Relaxed structures from a DFT study of a Si dangling bond (backed by three N) near the interface of Si3N4 on the polar faces of GaN

They can include metastable forms and reference structures, such as a clean host or a free molecule. Learned potentials proposed many of the starting structures, and made any amorphous part.

A reaction's end (FGa75H22N146Si50), relaxed in r2SCAN:
294
Lattice="11.4786 0 0 -0.4415 11.4701 0 -0.2932 -0.2245 23.9293" pbc="T T T"
H 7.25 10.297 0.026
N 10.159 1.234 0.445
N 0.036 6.632 0.554
N 9.182 4.408 0.691
N 1.686 0.434 0.841
N 6.992 1.969 0.798
N 3.838 2.716 0.844
N 0.761 3.569 0.842
N 6.131 4.983 0.769
N 2.169 8.859 0.832
N 10.539 9.637 0.785
N 4.302 11.094 0.784
N 3.058 5.779 0.865
N 8.303 7.357 0.933
N 5.265 8.081 0.895
N 7.417 10.407 1.015
Ga 8.737 2.501 1.253
Ga 9.233 10.974 1.317
Ga 6.529 0.276 1.447
Ga 0.403 1.68 1.36
Ga 5.691 3.173 1.411
Ga 10.95 4.878 1.424
Ga 4.752 6.264 1.416
Ga 1.787 7.032 1.37
Ga 10.135 7.843 1.351
Ga 0.842 10.184 1.385
Ga 3.372 0.903 1.458
Ga 2.583 4.089 1.468
Ga 7.845 5.562 1.465
Ga 3.918 9.341 1.493
Ga 6.998 8.617 1.561
N 0.357 1.743 3.337
N 8.797 2.506 3.27
N 10.968 4.834 3.342
N 10.106 7.849 3.312
N 9.221 10.94 3.297
N 6.533 0.199 3.401
N 3.474 0.949 3.406
N 5.654 3.262 3.371
N 2.571 4.004 3.409
N 7.875 5.551 3.383
N 4.816 6.319 3.385
N 1.694 7.092 3.354
N 3.91 9.366 3.412
N 0.816 10.124 3.36
N 7.002 8.614 3.464
Ga 1.682 0.451 3.988
Ga 10.092 1.238 3.991
Ga 7.013 1.997 3.96
Ga 3.901 2.736 4.029
Ga 0.804 3.51 3.998
Ga 9.211 4.268 3.983
Ga 6.102 5.031 4.021
Ga 3.026 5.808 3.984
Ga -0.051 6.604 4.016
Ga 8.352 7.337 4.017
Ga 2.123 8.864 4.021
Ga 10.532 9.649 3.975
Ga 7.457 10.43 4.006
Ga 5.229 8.085 4.058
Ga 4.345 11.159 4.056
N 7.008 1.988 5.93
N 9.216 4.275 5.933
N 3.024 5.806 5.948
N 10.53 9.649 5.934
N 1.689 0.457 5.96
N 10.094 1.224 5.954
N 3.903 2.743 5.978
N 0.811 3.51 5.953
N 6.116 5.034 5.962
N -0.064 6.584 5.962
N 8.344 7.346 5.957
N 5.227 8.097 5.992
N 2.132 8.877 5.969
N 7.455 10.415 5.957
N 4.344 11.16 5.999
Ga 6.561 0.209 6.599
Ga 3.447 0.966 6.621
Ga 0.381 1.731 6.62
Ga 8.764 2.492 6.584
Ga 5.675 3.244 6.591
Ga 2.579 4.024 6.599
Ga 10.982 4.79 6.588
Ga 7.885 5.554 6.562
Ga 4.785 6.301 6.6
Ga 1.715 7.087 6.592
Ga 10.105 7.88 6.599
Ga 7.005 8.626 6.576
Ga 3.896 9.372 6.613
Ga 0.81 10.151 6.62
Ga 9.217 10.911 6.609
N 8.761 2.495 8.535
N 5.67 3.237 8.542
N 10.996 4.791 8.538
N 7.882 5.566 8.499
N 4.791 6.289 8.547
N 1.722 7.09 8.533
N 10.112 7.906 8.547
N 6.998 8.628 8.519
N 6.55 0.194 8.56
N 3.448 0.966 8.576
N 0.391 1.725 8.592
N 2.581 4.019 8.557
N 3.894 9.357 8.552
N 0.819 10.148 8.591
N 9.216 10.907 8.569
Ga 9.209 4.3 9.122
Ga -0.051 6.603 9.133
Ga 8.338 7.356 9.118
Ga 5.237 8.083 9.141
Ga 10.088 1.225 9.191
Ga 6.995 1.978 9.186
Ga 3.901 2.75 9.214
Ga 0.835 3.512 9.233
Ga 6.132 5.018 9.155
Ga 3.016 5.801 9.197
Ga 2.136 8.859 9.223
Ga 7.446 10.397 9.19
Ga 4.321 11.141 9.178
Ga 1.709 0.441 9.281
Ga 10.548 9.679 9.285
N 9.206 4.338 11.042
N 8.349 7.38 11.03
N 10.067 1.238 11.129
N 6.147 4.985 11.107
N 3.009 5.802 11.144
N -0.053 6.639 11.05
N 5.248 8.045 11.078
N 4.281 11.093 11.115
N 6.995 1.959 11.154
N 3.902 2.756 11.17
N 0.831 3.521 11.228
N 2.149 8.832 11.181
N 7.431 10.393 11.159
N 1.721 0.425 11.261
N 10.557 9.741 11.318
Ga 10.97 4.869 11.638
Ga 6.479 0.156 11.719
Ga 8.779 2.561 11.689
Ga 7.883 5.622 11.707
Ga 4.803 6.25 11.704
Ga 10.095 7.895 11.734
Ga 7.003 8.584 11.705
Ga 0.353 1.707 11.846
Ga 5.675 3.218 11.771
Ga 1.677 7.05 11.818
Ga 3.935 9.282 11.751
Ga 3.491 0.962 11.865
Ga 2.601 4.048 11.905
Ga 9.13 10.998 11.87
Ga 0.931 10.103 12.01
H 3.748 1.117 13.443
H 0.213 1.504 13.383
N 8.957 2.943 13.535
N 6.108 0.001 13.553
N 10.822 5.197 13.562
N 8.108 5.77 13.61
N 5.012 6.092 13.608
N 10.003 7.817 13.631
N 6.984 8.268 13.593
N 1.408 7.121 13.742
N 4.063 8.675 13.746
N 2.935 4.266 13.785
N 9.03 -0.009 13.936
N 5.574 3.137 13.874
H 0.004 4.528 13.985
N 1.57 9.809 13.961
H 6.538 3.408 14.109
Si 9.179 4.568 14.057
H 4.269 9.612 14.127
Si 8.406 7.407 14.151
Si 5.498 7.604 14.197
Si 4.529 4.633 14.326
Si -0.214 6.831 14.266
H 0.467 2.62 14.443
Si 2.386 8.331 14.482
H 9.326 10.961 14.484
Si 5.611 1.331 14.584
Si 6.966 11.175 14.624
Si 8.845 1.722 14.712
N 0.566 3.368 15.135
N 7.265 1.376 15.285
Si 2.165 3.898 15.256
Si 0.892 10.581 15.257
N 1.519 0.788 15.506
N 9.333 4.341 15.699
N 10.669 10.625 15.684
N 3.354 2.736 15.844
N 4.656 0.46 15.906
N 10.106 1.821 15.914
N 5.691 7.638 15.913
N 8.468 7.865 15.854
N 6.583 10.168 15.928
N -0.391 6.793 16.02
N 4.654 4.834 16.087
Si 10.657 3.437 16.174
N 2.801 8.031 16.173
Si -0.105 0.784 16.287
Si 3.014 1.168 16.275
F 7.048 4.973 16.254
H 6.066 5.147 16.254
H 8.992 5.025 16.352
N 1.925 5.247 16.385
Si 7.04 8.584 16.449
Si 9.793 7.575 16.902
Si 4.37 7.923 16.904
N 1.287 10.017 16.902
Si 5.269 10.861 16.921
Si 4.495 3.322 16.999
H 6.413 2.094 17.077
Si 3.39 5.396 17.223
Si 0.476 5.745 17.156
Si -0.366 10.182 17.306
N 4.245 9.572 17.531
N 11.086 4.189 17.627
Si 2.507 9.158 17.61
N 5.671 2.364 17.729
N 2.587 1.347 17.926
N -0.146 0.304 18.01
H 6.714 6.204 18.036
N 10.297 8.905 17.95
N 9.376 6.431 18.101
N 4.049 6.688 18.103
N 6.85 0.122 18.177
N 3.457 3.997 18.202
N 7.091 8.772 18.163
H 2.058 0.594 18.341
H 8.747 2.126 18.629
N 0.595 6.737 18.595
Si 7.912 6.011 18.844
Si 2.648 2.718 18.948
Si 7.37 10.361 18.889
N 9.633 2.2 19.125
Si 10.048 3.883 19.05
Si 5.907 1.27 19.156
N 8.336 4.427 19.335
N 2.103 8.842 19.343
Si 10.359 0.682 19.424
Si 10.554 6.508 19.38
N 8.977 10.67 19.512
Si 6.513 8.117 19.732
Si 10.109 9.293 19.652
Si 4.273 6.274 19.833
Si 1.597 7.261 19.949
N 4.973 -0.068 19.955
N 1.281 3.018 19.976
N 3.801 2.299 20.126
N 10.911 4.971 20.084
N 5.419 4.897 20.171
N 2.559 5.855 20.275
N 7.513 6.874 20.311
N 9.908 7.771 20.333
N 4.897 7.918 20.27
N 6.64 9.752 20.328
N 6.39 2.468 20.375
Si 7.109 4.029 20.443
N 2.139 0.316 20.515
Si 1.109 4.648 20.617
N -0.028 9.887 20.605
Si 1.716 10.059 20.59
Si 3.772 0.737 20.802
Si 4.886 3.365 20.761
Si 4.785 9.733 20.809
N 10.983 0.934 21.143
Si 1.123 1.591 21.066
H -0.388 10.699 21.123
Si 8.71 7.392 21.502
H 0.166 8.231 21.534
N 0.708 7.367 21.576
N 3.139 9.874 21.681
Si 7.265 10.106 21.925
N 8.354 0.301 22.146
N 7.363 4.297 22.18
N 0.771 4.828 22.327
N 8.232 8.779 22.341
N 4.514 3.636 22.421
N 9.551 6.034 22.383
N 5.531 10.147 22.411
H 7.551 0.845 22.486
N 4.076 0.938 22.478
Si 9.798 1.263 22.504
N 1.672 2.298 22.546
N 10.119 3.037 22.526
H 5.497 6.119 22.569
Si -0.159 6.238 22.663
Si 8.969 4.4 22.844
Si 5.786 4.721 22.949
Si 0.378 3.351 23.05
Si 4.051 10.826 22.964
Si 3.426 2.404 23.053
H 1.933 8.63 23.739
H 10.165 9.396 23.694
H 5.009 7.911 23.804
H 7.955 7.281 23.851

A reaction's end (FGa75H22N146Si50), relaxed in r2SCAN:
294
Lattice="11.4786 0 0 -0.4415 11.4701 0 -0.2932 -0.2245 23.9293" pbc="T T T"
H 7.242 10.313 0.018
N 10.163 1.227 0.454
N 0.029 6.626 0.544
N 9.189 4.4 0.696
N 1.688 0.428 0.841
N 6.998 1.962 0.799
N 3.848 2.71 0.843
N 0.764 3.559 0.85
N 6.127 4.978 0.777
N 2.168 8.853 0.829
N 10.538 9.632 0.78
N 4.308 11.086 0.777
N 3.058 5.773 0.867
N 8.305 7.352 0.921
N 5.264 8.075 0.893
N 7.419 10.401 1.008
Ga 8.742 2.495 1.259
Ga 10.133 7.837 1.346
Ga 9.233 10.969 1.319
Ga 6.531 0.27 1.449
Ga 0.406 1.673 1.368
Ga 5.697 3.166 1.417
Ga 10.954 4.872 1.426
Ga 4.75 6.261 1.421
Ga 1.783 7.026 1.363
Ga 0.842 10.179 1.386
Ga 3.376 0.896 1.453
Ga 2.588 4.081 1.468
Ga 7.847 5.559 1.46
Ga 3.918 9.336 1.49
Ga 7 8.611 1.553
N 0.357 1.738 3.342
N 8.797 2.503 3.274
N 10.969 4.831 3.344
N 1.692 7.087 3.349
N 10.106 7.845 3.308
N 9.22 10.935 3.297
N 6.534 0.195 3.401
N 3.475 0.945 3.403
N 5.656 3.258 3.373
N 2.572 4 3.409
N 7.875 5.548 3.38
N 4.815 6.316 3.388
N 3.91 9.363 3.409
N 0.815 10.121 3.359
N 7.002 8.611 3.459
Ga 1.683 0.447 3.988
Ga 10.092 1.234 3.994
Ga 7.014 1.994 3.964
Ga 3.902 2.731 4.029
Ga 0.804 3.507 3.999
Ga 9.211 4.267 3.984
Ga 6.103 5.029 4.022
Ga 3.024 5.805 3.984
Ga -0.052 6.602 4.016
Ga 8.351 7.334 4.016
Ga 2.122 8.86 4.019
Ga 10.531 9.645 3.975
Ga 7.456 10.425 4.006
Ga 5.23 8.083 4.057
Ga 4.344 11.155 4.055
N 7.007 1.987 5.933
N 9.214 4.275 5.934
N 3.021 5.805 5.948
N 10.527 9.647 5.934
N 1.687 0.456 5.959
N 10.092 1.223 5.956
N 3.902 2.742 5.978
N 0.809 3.51 5.954
N 6.114 5.033 5.962
N -0.067 6.583 5.962
N 8.342 7.344 5.956
N 5.226 8.096 5.99
N 2.13 8.875 5.967
N 7.453 10.414 5.957
N 4.343 11.159 5.998
Ga 6.559 0.208 6.6
Ga 3.445 0.965 6.62
Ga 0.379 1.731 6.622
Ga 8.762 2.493 6.587
Ga 5.673 3.244 6.593
Ga 2.576 4.023 6.6
Ga 10.979 4.789 6.59
Ga 7.883 5.554 6.565
Ga 4.783 6.3 6.599
Ga 1.711 7.086 6.593
Ga 10.101 7.878 6.601
Ga 7.003 8.625 6.577
Ga 3.894 9.371 6.611
Ga 0.807 10.15 6.619
Ga 9.214 10.91 6.609
N 8.758 2.499 8.538
N 5.666 3.24 8.543
N 10.991 4.792 8.541
N 7.878 5.568 8.501
N 4.787 6.291 8.546
N 1.716 7.09 8.534
N 10.106 7.906 8.549
N 6.995 8.629 8.52
N 3.891 9.358 8.55
N 6.546 0.197 8.561
N 3.444 0.969 8.574
N 0.387 1.729 8.593
N 2.576 4.02 8.557
N 0.814 10.149 8.589
N 9.212 10.91 8.569
Ga 9.204 4.303 9.128
Ga -0.056 6.603 9.136
Ga 8.332 7.356 9.123
Ga 5.233 8.084 9.141
Ga 10.085 1.228 9.193
Ga 6.992 1.983 9.188
Ga 3.897 2.752 9.216
Ga 0.831 3.515 9.239
Ga 6.127 5.02 9.159
Ga 3.012 5.802 9.197
Ga 2.132 8.861 9.22
Ga 7.441 10.399 9.19
Ga 4.316 11.144 9.174
Ga 1.705 0.444 9.279
Ga 10.543 9.681 9.283
N 8.341 7.38 11.038
N 10.062 1.244 11.131
N 9.197 4.344 11.05
N 6.138 4.99 11.111
N 3.004 5.805 11.142
N -0.063 6.637 11.053
N 5.245 8.051 11.077
N 4.274 11.098 11.109
N 6.991 1.969 11.155
N 3.895 2.759 11.169
N 0.825 3.527 11.235
N 2.143 8.836 11.176
N 7.425 10.398 11.16
N 1.714 0.43 11.257
N 10.55 9.745 11.315
Ga 6.471 0.165 11.71
Ga 8.775 2.566 11.695
Ga 10.961 4.87 11.65
Ga 7.87 5.624 11.718
Ga 4.794 6.257 11.707
Ga 10.089 7.899 11.731
Ga 6.996 8.59 11.708
Ga 3.93 9.288 11.746
Ga 0.349 1.711 11.849
Ga 5.664 3.224 11.777
Ga 1.672 7.053 11.809
Ga 3.484 0.967 11.864
Ga 2.6 4.053 11.917
Ga 9.124 11.004 11.867
Ga 0.924 10.109 12.003
H 3.731 1.121 13.442
H 0.211 1.504 13.385
N 6.095 0.025 13.542
N 8.965 2.947 13.543
N 10.801 5.2 13.581
N 8.083 5.767 13.635
N 5.002 6.11 13.606
N 9.994 7.817 13.628
N 6.983 8.276 13.6
N 1.398 7.131 13.728
N 4.057 8.69 13.738
N 2.94 4.273 13.79
N 9.023 0.001 13.931
N 5.569 3.149 13.874
N 1.557 9.822 13.949
H -0.012 4.532 14.002
H 6.54 3.405 14.096
Si 9.162 4.568 14.077
H 4.258 9.628 14.121
Si 8.401 7.409 14.152
Si 5.491 7.615 14.201
Si -0.218 6.836 14.262
H 0.429 2.636 14.448
Si 4.537 4.66 14.36
Si 2.374 8.345 14.462
H 9.314 10.966 14.482
Si 5.598 1.348 14.583
Si 6.954 11.198 14.605
Si 8.841 1.723 14.716
N 0.54 3.381 15.141
N 7.257 1.391 15.276
Si 2.16 3.891 15.252
Si 0.888 10.592 15.251
N 1.516 0.797 15.511
N 9.226 4.314 15.738
N 10.664 10.632 15.682
N 3.358 2.737 15.848
N 4.655 0.464 15.905
N 10.095 1.822 15.926
N 5.688 7.666 15.918
N 8.469 7.851 15.859
N 6.575 10.193 15.903
N -0.392 6.787 16.011
N 4.663 4.85 16.092
N 2.781 8.05 16.146
Si 10.619 3.445 16.186
Si -0.105 0.79 16.293
Si 3.017 1.173 16.28
H 8.967 5.061 16.364
N 1.918 5.245 16.365
Si 7.05 8.625 16.418
Si 9.805 7.571 16.904
Si 4.334 7.931 16.872
N 1.285 10.018 16.893
Si 5.27 10.869 16.918
Si 4.52 3.355 16.986
H 6.415 2.089 17.077
Si 0.488 5.747 17.149
Si 3.385 5.388 17.195
Si -0.365 10.178 17.299
F 7.172 5.399 17.541
N 4.243 9.572 17.523
N -0.384 4.184 17.629
Si 2.502 9.165 17.611
N 5.675 2.371 17.726
N 2.586 1.34 17.93
N 10.303 8.9 17.95
N -0.13 0.29 18.013
N 9.461 6.406 18.105
N 3.914 6.716 18.107
H 6.33 7.033 18.112
N 7.153 8.837 18.122
N 6.859 0.135 18.174
N 3.461 4.002 18.199
H 2.032 0.6 18.332
H 5.701 6.674 18.288
N 0.641 6.751 18.579
H 8.788 2.138 18.713
Si 8.053 5.842 18.806
Si 2.668 2.715 18.941
Si 7.39 10.387 18.89
N 9.708 2.175 19.143
Si 10.163 3.84 19.109
Si 5.904 1.277 19.15
N 2.113 8.851 19.346
Si 10.4 0.653 19.442
Si 10.62 6.512 19.389
N 8.483 4.375 19.503
N 8.996 10.666 19.533
Si 6.517 8.099 19.637
Si 10.117 9.283 19.654
Si 4.25 6.272 19.854
Si 1.621 7.264 19.945
N 4.987 -0.08 19.951
N 1.311 3.012 19.993
N 3.838 2.286 20.104
N 11.009 4.983 20.088
N 5.426 4.904 20.157
N 7.517 6.813 20.156
N 2.572 5.853 20.32
N 9.914 7.756 20.328
N 4.912 7.915 20.253
N 6.649 9.727 20.302
N 6.411 2.468 20.375
N 2.156 0.311 20.519
Si 7.155 4.005 20.491
N -0.017 9.876 20.608
Si 1.728 10.057 20.596
Si 4.903 3.372 20.746
Si 1.172 4.647 20.652
Si 3.792 0.73 20.797
Si 4.8 9.713 20.798
Si 1.145 1.581 21.081
H -0.381 10.679 21.139
N 11.012 0.911 21.165
Si 8.687 7.325 21.44
H 0.172 8.222 21.529
N 0.711 7.357 21.566
N 3.15 9.861 21.681
Si 7.263 10.051 21.906
N 8.383 0.242 22.162
N 7.358 4.288 22.214
N 8.177 8.68 22.304
N 4.517 3.632 22.409
N 0.793 4.819 22.354
N 9.551 5.997 22.351
N 5.541 10.128 22.402
H 7.587 0.765 22.549
N 4.094 0.931 22.473
Si 9.814 1.236 22.512
N 10.127 3.018 22.527
N 1.689 2.291 22.557
H 5.496 6.112 22.571
Si -0.16 6.224 22.651
Si 8.976 4.379 22.851
Si 5.78 4.715 22.96
Si 4.063 10.814 22.955
Si 3.441 2.396 23.052
Si 0.388 3.339 23.059
H 1.933 8.628 23.736
H 10.182 9.392 23.688
H 7.959 7.289 23.838
H 5.009 7.902 23.802

A reaction's end (FGa75H20N146Si50), relaxed in r2SCAN:
292
Lattice="11.4786 0 0 -0.4415 11.4701 0 -0.2932 -0.2245 23.9293" pbc="T T T"
H 7.241 10.303 0.022
N 10.161 1.232 0.445
N 0.033 6.63 0.544
N 9.185 4.405 0.689
N 1.685 0.432 0.839
N 6.993 1.966 0.796
N 3.839 2.713 0.842
N 0.762 3.566 0.839
N 6.131 4.98 0.767
N 2.167 8.857 0.83
N 10.538 9.636 0.782
N 4.303 11.091 0.781
N 3.057 5.776 0.864
N 8.303 7.355 0.926
N 5.264 8.078 0.893
N 7.417 10.404 1.011
Ga 8.738 2.499 1.253
Ga 10.134 7.84 1.347
Ga 9.232 10.973 1.316
Ga 6.529 0.274 1.448
Ga 0.403 1.678 1.36
Ga 5.692 3.171 1.41
Ga 10.951 4.875 1.421
Ga 4.752 6.262 1.415
Ga 1.784 7.029 1.365
Ga 0.841 10.183 1.385
Ga 3.372 0.9 1.456
Ga 2.584 4.086 1.466
Ga 7.845 5.56 1.461
Ga 3.917 9.338 1.491
Ga 6.998 8.614 1.558
N 0.355 1.741 3.337
N 8.796 2.505 3.269
N 10.967 4.833 3.34
N 10.105 7.847 3.309
N 9.219 10.938 3.296
N 6.532 0.197 3.4
N 3.472 0.948 3.405
N 5.653 3.26 3.369
N 2.569 4.003 3.407
N 7.874 5.55 3.38
N 4.814 6.317 3.384
N 1.692 7.09 3.35
N 3.909 9.364 3.41
N 0.814 10.123 3.359
N 7.001 8.613 3.462
Ga 1.68 0.45 3.988
Ga 10.091 1.237 3.991
Ga 7.012 1.996 3.96
Ga 3.9 2.734 4.028
Ga 0.802 3.509 3.998
Ga 9.21 4.268 3.982
Ga 6.101 5.03 4.02
Ga 3.023 5.807 3.983
Ga -0.053 6.603 4.016
Ga 8.351 7.335 4.016
Ga 2.12 8.862 4.02
Ga 10.53 9.647 3.974
Ga 7.455 10.428 4.005
Ga 5.228 8.084 4.057
Ga 4.343 11.158 4.055
N 7.006 1.988 5.93
N 9.213 4.275 5.933
N 3.02 5.806 5.947
N 10.527 9.648 5.934
N 1.685 0.458 5.96
N 10.091 1.224 5.955
N 3.9 2.743 5.977
N 0.807 3.511 5.953
N 6.113 5.033 5.961
N -0.068 6.583 5.961
N 8.342 7.345 5.956
N 5.225 8.096 5.99
N 2.128 8.876 5.968
N 7.453 10.415 5.957
N 4.341 11.16 5.998
Ga 6.558 0.209 6.598
Ga 3.444 0.966 6.621
Ga 0.378 1.732 6.623
Ga 8.761 2.493 6.586
Ga 5.672 3.244 6.592
Ga 2.575 4.024 6.599
Ga 10.978 4.789 6.59
Ga 7.883 5.553 6.563
Ga 4.782 6.3 6.599
Ga 1.71 7.086 6.593
Ga 10.102 7.879 6.6
Ga 7.003 8.626 6.576
Ga 3.892 9.372 6.611
Ga 0.807 10.152 6.62
Ga 9.214 10.912 6.609
N 8.757 2.498 8.538
N 5.665 3.237 8.542
N 10.99 4.791 8.542
N 7.878 5.566 8.499
N 4.786 6.289 8.545
N 1.715 7.09 8.533
N 10.107 7.905 8.549
N 6.995 8.628 8.518
N 3.89 9.358 8.55
N 6.546 0.195 8.559
N 3.443 0.968 8.575
N 0.387 1.728 8.596
N 2.575 4.019 8.557
N 0.814 10.15 8.59
N 9.213 10.91 8.569
Ga 9.203 4.301 9.128
Ga -0.056 6.602 9.138
Ga 8.333 7.355 9.12
Ga 5.232 8.084 9.138
Ga 10.084 1.228 9.195
Ga 6.991 1.98 9.188
Ga 3.895 2.751 9.216
Ga 0.831 3.515 9.241
Ga 6.127 5.018 9.156
Ga 3.011 5.801 9.197
Ga 2.131 8.86 9.221
Ga 7.442 10.398 9.187
Ga 4.316 11.143 9.175
Ga 1.705 0.443 9.283
Ga 10.544 9.681 9.284
N 8.343 7.377 11.034
N 10.061 1.243 11.135
N 9.196 4.341 11.052
N 6.14 4.986 11.106
N 3.002 5.802 11.142
N -0.062 6.635 11.057
N 5.244 8.049 11.073
N 4.275 11.095 11.111
N 6.991 1.961 11.156
N 3.894 2.758 11.17
N 0.825 3.527 11.237
N 2.142 8.833 11.177
N 7.428 10.395 11.155
N 1.715 0.429 11.265
N 10.552 9.743 11.316
Ga 6.474 0.156 11.715
Ga 8.772 2.565 11.698
Ga 10.959 4.868 11.653
Ga 7.869 5.623 11.716
Ga 4.795 6.253 11.701
Ga 10.09 7.898 11.732
Ga 6.997 8.588 11.701
Ga 3.929 9.284 11.747
Ga 5.666 3.219 11.775
Ga 1.673 7.051 11.815
Ga 3.487 0.965 11.863
Ga 0.349 1.712 11.852
Ga 2.6 4.052 11.921
Ga 9.125 11 11.868
Ga 0.926 10.105 12.009
H 3.76 1.119 13.443
H 0.2 1.52 13.389
N 6.101 -0.008 13.546
N 8.948 2.948 13.55
N 10.793 5.198 13.586
N 8.08 5.773 13.632
N 5.007 6.103 13.595
N 9.995 7.818 13.629
N 6.982 8.28 13.59
N 1.399 7.125 13.737
N 4.053 8.682 13.734
N 2.946 4.27 13.794
N 9.025 -0.01 13.932
N 5.576 3.134 13.863
H -0.015 4.534 14.004
N 1.562 9.813 13.956
H 6.547 3.385 14.087
Si 9.149 4.57 14.082
Si 8.398 7.416 14.149
H 4.258 9.619 14.119
Si 5.49 7.612 14.187
Si -0.22 6.835 14.264
Si 4.55 4.65 14.35
H 0.444 2.652 14.452
Si 2.381 8.335 14.477
H 9.321 10.961 14.481
Si 5.596 1.325 14.573
Si 6.958 11.169 14.617
Si 8.834 1.711 14.711
N 0.549 3.392 15.151
N 7.254 1.37 15.276
Si 2.174 3.898 15.264
Si 0.892 10.592 15.252
N 1.517 0.799 15.507
N 9.205 4.323 15.748
N 10.667 10.637 15.68
N 3.365 2.73 15.847
N 4.654 0.45 15.902
N 10.094 1.83 15.912
N 5.682 7.659 15.893
N 8.468 7.853 15.857
N 6.593 10.17 15.928
N -0.389 6.784 16.015
N 4.693 4.829 16.078
Si 10.613 3.454 16.175
N 2.8 8.039 16.164
Si -0.106 0.797 16.282
Si 3.019 1.168 16.279
H 9.026 5.106 16.361
N 1.948 5.248 16.39
Si 7.034 8.579 16.44
Si 9.805 7.58 16.898
Si 4.37 7.92 16.896
N 1.288 10.022 16.896
Si 5.271 10.857 16.916
Si 4.537 3.34 16.977
H 6.421 2.057 17.063
Si 3.441 5.39 17.198
Si 0.503 5.748 17.15
Si -0.364 10.189 17.299
N 4.248 9.57 17.53
N 11.078 4.202 17.616
Si 2.511 9.161 17.601
N 5.693 2.357 17.718
F 6.812 5.974 17.788
N 2.591 1.344 17.928
N 10.304 8.907 17.944
N -0.143 0.307 18.006
N 9.415 6.428 18.099
N 4.037 6.699 18.102
N 6.855 0.115 18.172
N 3.495 3.998 18.197
N 7.089 8.764 18.152
H 2.041 0.607 18.341
N 0.622 6.745 18.585
H 8.756 2.137 18.658
Si 7.99 5.968 18.845
Si 2.674 2.724 18.935
Si 7.374 10.356 18.879
Si 5.914 1.269 19.149
N 9.657 2.196 19.127
Si 10.091 3.871 19.064
N 2.113 8.846 19.339
Si 10.369 0.673 19.423
N 8.382 4.412 19.372
Si 10.594 6.511 19.381
N 8.982 10.664 19.508
Si 10.114 9.29 19.647
Si 6.505 8.122 19.712
Si 4.283 6.265 19.82
Si 1.621 7.262 19.942
N 4.98 -0.073 19.953
N 1.302 3.02 19.969
N 3.817 2.293 20.119
N 10.951 4.975 20.08
N 5.434 4.893 20.177
N 7.504 6.856 20.241
N 2.575 5.85 20.282
N 9.908 7.764 20.324
N 4.902 7.913 20.271
N 6.644 9.748 20.318
N 6.404 2.463 20.371
N 2.146 0.313 20.511
Si 7.119 4.023 20.45
Si 1.143 4.648 20.622
N -0.024 9.883 20.601
Si 1.722 10.058 20.586
Si 3.779 0.734 20.797
Si 4.897 3.361 20.759
Si 4.784 9.73 20.804
N 10.993 0.928 21.141
Si 1.133 1.591 21.059
H -0.384 10.694 21.12
Si 8.702 7.367 21.476
H 0.174 8.226 21.522
N 0.712 7.36 21.562
N 3.141 9.869 21.679
Si 7.262 10.089 21.918
N 8.366 0.279 22.15
N 7.364 4.295 22.184
N 0.782 4.824 22.33
N 8.206 8.739 22.321
N 4.517 3.63 22.418
N 9.55 6.019 22.363
N 5.533 10.14 22.406
H 7.567 0.816 22.509
N 4.08 0.934 22.474
Si 9.806 1.254 22.502
N 1.678 2.295 22.542
N 10.123 3.03 22.521
H 5.497 6.117 22.567
Si -0.157 6.232 22.652
Si 8.971 4.391 22.842
Si 5.785 4.719 22.947
Si 0.384 3.347 23.047
Si 4.053 10.822 22.96
Si 3.43 2.399 23.05
H 1.932 8.631 23.737
H 10.174 9.396 23.69
H 7.955 7.283 23.845
H 5.009 7.908 23.802
